Relaxed surfaces of Sn3As4 (P-43m)

Miller indices refer to the conventional cell with roughly a = 5.8 Å. A slab's termination, or an adsorbate's site, needn't be the most stable one. Unless it was free, the lattice is the bulk crystal's, which may come from another functional.

A (100) slab (24 As and 18 Sn atoms), relaxed in r2SCAN:
42
Lattice="5.8145 0 0 0 11.629 0 0 0 31.7236" pbc="T T F"
Sn 2.907 8.722 6.962
As 4.528 7.089 8.36
As 1.286 10.355 8.36
As 3.794 2.053 8.492
As 2.021 3.762 8.492
Sn 0 8.722 9.997
Sn 2.814 0.087 10.066
Sn 0 2.907 10.126
Sn 3 5.727 10.066
As 1.278 7.052 11.624
As 4.537 10.392 11.624
As 1.165 1.204 11.801
As 4.649 4.61 11.801
Sn 2.907 2.907 12.938
Sn 2.907 8.722 12.921
As 4.533 1.251 14.227
As 1.282 4.564 14.227
As 4.577 7.084 14.192
As 1.238 10.36 14.192
Sn 2.872 0 15.862
Sn 0 2.907 15.86
Sn 2.943 5.815 15.862
Sn 0 8.722 15.864
As 1.238 1.269 17.532
As 4.577 4.545 17.532
As 1.282 7.066 17.496
As 4.533 10.378 17.496
Sn 2.907 2.907 18.803
Sn 2.907 8.722 18.786
As 4.649 7.019 19.923
As 1.165 10.425 19.923
As 4.537 1.237 20.099
As 1.278 4.577 20.099
Sn 0 8.722 21.597
Sn 0 2.907 21.727
Sn 3 5.902 21.657
Sn 2.814 11.542 21.657
As 2.021 7.867 23.231
As 3.794 9.576 23.231
As 1.286 1.274 23.364
As 4.528 4.54 23.364
Sn 2.907 2.907 24.761

A (100) slab (12 As and 9 Sn atoms), relaxed in r2SCAN with the first 10 atoms held:
21
Lattice="5.8145 0 0 0 5.8145 0 0 0 30.4675" pbc="T T F"
As 4.558 1.256 11.698
As 1.256 4.558 11.698
Sn 2.907 2.907 12.955
As 1.256 1.256 14.211
As 4.558 4.558 14.211
Sn 2.907 0 15.862
Sn 0 2.907 15.862
As 4.558 1.256 17.513
As 1.256 4.558 17.513
Sn 2.907 2.907 18.769
Sn 2.907 2.907 6.972
As 1.305 1.305 8.387
As 4.51 4.51 8.387
Sn 2.907 0 10.047
Sn 0 2.907 10.047
As 1.342 1.342 20.137
As 4.472 4.472 20.137
Sn 2.907 0 21.792
Sn 0 2.907 21.792
As 4.929 0.886 23.388
As 0.886 4.929 23.388

A (211) slab (20 As and 15 Sn atoms), relaxed in r2SCAN with the first 14 atoms held:
35
Lattice="8.223 0 0 0 10.071 0 0 0 25.4458" pbc="T T F"
Sn 2.056 6.714 11.023
Sn 6.167 6.714 11.023
As 2.335 9.346 11.184
As 5.888 9.346 11.184
As 0 2.632 11.888
Sn 0 0 12.21
As 4.111 2.176 12.21
Sn 2.056 3.357 13.397
Sn 6.167 3.357 13.397
As 1.776 5.989 13.558
As 6.447 5.989 13.558
As 4.111 9.346 14.261
Sn 4.111 6.714 14.584
As 0 8.89 14.584
As 0.05 9.246 7.127
Sn 7.344 6.756 7.44
As 2.891 2.002 7.735
As 5.397 2.076 7.737
As 4.235 7.987 7.709
Sn 2.227 9.636 8.585
Sn 6.111 9.747 8.615
As 4.113 6.082 9.446
Sn 4.104 3.204 9.748
As 8.208 5.62 9.749
Sn 1.991 0.096 15.717
Sn 6.217 0.021 15.756
As 5.863 2.615 15.895
As 2.288 2.695 15.938
As 7.765 5.653 16.821
As 3.986 5.823 17.057
Sn 8.159 3.032 17.278
Sn 1.651 6.953 17.358
As 1.169 9.369 18.224
As 6.936 9.501 18.265
Sn 6.103 6.867 18.547

A (111) slab (32 As and 24 Sn atoms), relaxed in r2SCAN with the first 28 atoms held:
56
Lattice="8.223 0 0 0 14.2426 0 0 0 25.5324" pbc="T T F"
As 4.111 2.374 10.497
As 0 9.495 10.497
As 0 2.696 10.953
As 1.776 5.773 10.953
As 6.447 5.773 10.953
As 4.111 9.818 10.953
As 2.335 12.894 10.953
As 5.888 12.894 10.953
Sn 2.056 1.187 11.678
Sn 6.167 1.187 11.678
Sn 4.111 4.748 11.678
Sn 2.056 8.308 11.678
Sn 6.167 8.308 11.678
Sn 0 11.869 11.678
As 0 4.748 13.854
As 4.111 11.869 13.854
As 1.776 1.026 14.31
As 6.447 1.026 14.31
As 4.111 5.07 14.31
As 2.335 8.147 14.31
As 5.888 8.147 14.31
As 0 12.191 14.31
Sn 4.111 0 15.035
Sn 2.056 3.561 15.035
Sn 6.167 3.561 15.035
Sn 0 7.121 15.035
Sn 2.056 10.682 15.035
Sn 6.167 10.682 15.035
As 7.189 3.884 6.834
As 0.229 6.071 6.832
As 3.078 11.005 6.834
As 4.341 13.192 6.832
As 4.269 7.03 7.154
As 0.158 14.152 7.154
As 3.011 3.01 8.11
As 7.123 10.131 8.11
Sn 6.302 5.855 8.347
Sn 2.191 12.976 8.347
Sn 0.436 2.286 8.384
Sn 2.349 5.603 8.383
Sn 4.547 9.407 8.384
Sn 6.46 12.724 8.383
As 7.799 0.251 17.324
As 3.687 7.373 17.324
As 2.234 3.46 17.631
Sn 5.908 6.086 17.602
As 6.346 10.581 17.631
Sn 1.796 13.208 17.602
As 3.991 0.356 17.654
As 5.81 3.491 17.653
As 8.102 7.477 17.654
As 1.699 10.612 17.653
Sn 8.174 2.558 18.723
Sn 1.874 5.893 18.71
Sn 4.062 9.679 18.723
Sn 5.986 13.015 18.71

A (111) slab (32 As and 24 Sn atoms), relaxed in r2SCAN with the first 28 atoms held:
56
Lattice="8.223 0 0 0 14.2426 0 0 0 25.5324" pbc="T T F"
As 4.111 2.374 10.497
As 0 9.495 10.497
As 0 2.696 10.953
As 1.776 5.773 10.953
As 6.447 5.773 10.953
As 4.111 9.818 10.953
As 2.335 12.894 10.953
As 5.888 12.894 10.953
Sn 2.056 1.187 11.678
Sn 6.167 1.187 11.678
Sn 4.111 4.748 11.678
Sn 2.056 8.308 11.678
Sn 6.167 8.308 11.678
Sn 0 11.869 11.678
As 0 4.748 13.854
As 4.111 11.869 13.854
As 1.776 1.026 14.31
As 6.447 1.026 14.31
As 4.111 5.07 14.31
As 2.335 8.147 14.31
As 5.888 8.147 14.31
As 0 12.191 14.31
Sn 4.111 0 15.035
Sn 2.056 3.561 15.035
Sn 6.167 3.561 15.035
Sn 0 7.121 15.035
Sn 2.056 10.682 15.035
Sn 6.167 10.682 15.035
As 7.172 3.896 6.832
As 0.212 6.082 6.831
As 3.061 11.017 6.832
As 4.324 13.204 6.831
As 4.256 7.038 7.152
As 0.145 14.159 7.152
As 2.992 3.02 8.102
As 7.104 10.141 8.102
Sn 6.288 5.864 8.347
Sn 2.177 12.986 8.347
Sn 0.421 2.294 8.379
Sn 2.335 5.609 8.379
Sn 4.532 9.416 8.379
Sn 6.446 12.731 8.379
As 7.864 0.207 17.403
As 3.752 7.329 17.403
As 2.278 3.434 17.625
As 6.389 10.555 17.625
As 4.035 0.332 17.661
As 5.84 3.461 17.661
Sn 5.96 6.054 17.69
As 8.147 7.454 17.661
As 1.728 10.582 17.661
Sn 1.849 13.176 17.69
Sn 8.215 2.55 18.725
Sn 1.898 5.853 18.728
Sn 4.104 9.672 18.725
Sn 6.01 12.975 18.728

A (411) slab (32 As and 24 Sn atoms), relaxed in r2SCAN with the first 24 atoms held:
56
Lattice="8.223 0 0 0 17.4436 0 0 0 26.8007" pbc="T T F"
Sn 4.111 1.938 11.251
As 2.335 15.087 11.438
As 5.888 15.087 11.438
As 4.111 4.558 11.657
As 0 4.032 11.844
Sn 2.056 8.722 11.937
Sn 6.167 8.722 11.937
Sn 0 15.505 12.622
As 1.776 11.21 12.808
As 6.447 11.21 12.808
As 0 0.682 13.028
As 4.111 0.155 13.214
Sn 2.056 4.845 13.307
Sn 6.167 4.845 13.307
Sn 4.111 11.629 13.992
As 2.335 7.334 14.179
As 5.888 7.334 14.179
As 4.111 14.249 14.398
As 0 13.723 14.585
Sn 2.056 0.969 14.678
Sn 6.167 0.969 14.678
Sn 0 7.753 15.363
As 1.776 3.458 15.549
As 6.447 3.458 15.549
Sn 0 13.652 6.898
As 0 16.228 7.565
As 4.111 14.659 7.789
Sn 4.111 9.858 8.168
As 2.859 1.312 8.979
As 5.364 1.312 8.979
As 0 11.918 8.979
As 4.111 12.509 9.08
Sn 2.187 16.174 9.083
Sn 6.036 16.174 9.083
Sn 0 5.682 9.745
As 0 8.319 10.31
As 4.111 8.265 10.298
Sn 1.936 12.647 10.625
Sn 6.287 12.647 10.625
As 0 10.313 15.855
As 4.111 10.008 15.994
Sn 2.053 14.569 16.053
Sn 6.17 14.569 16.053
As 2.849 17.033 16.876
As 5.374 17.033 16.876
Sn 4.111 3.425 16.981
As 4.111 6.093 17.311
As 0 6.137 17.431
Sn 2.044 10.761 17.469
Sn 6.179 10.761 17.469
As 1.25 13.237 18.273
As 6.973 13.237 18.273
Sn 2.154 6.88 18.832
Sn 6.069 6.88 18.832
As 2.862 9.367 19.607
As 5.361 9.367 19.607
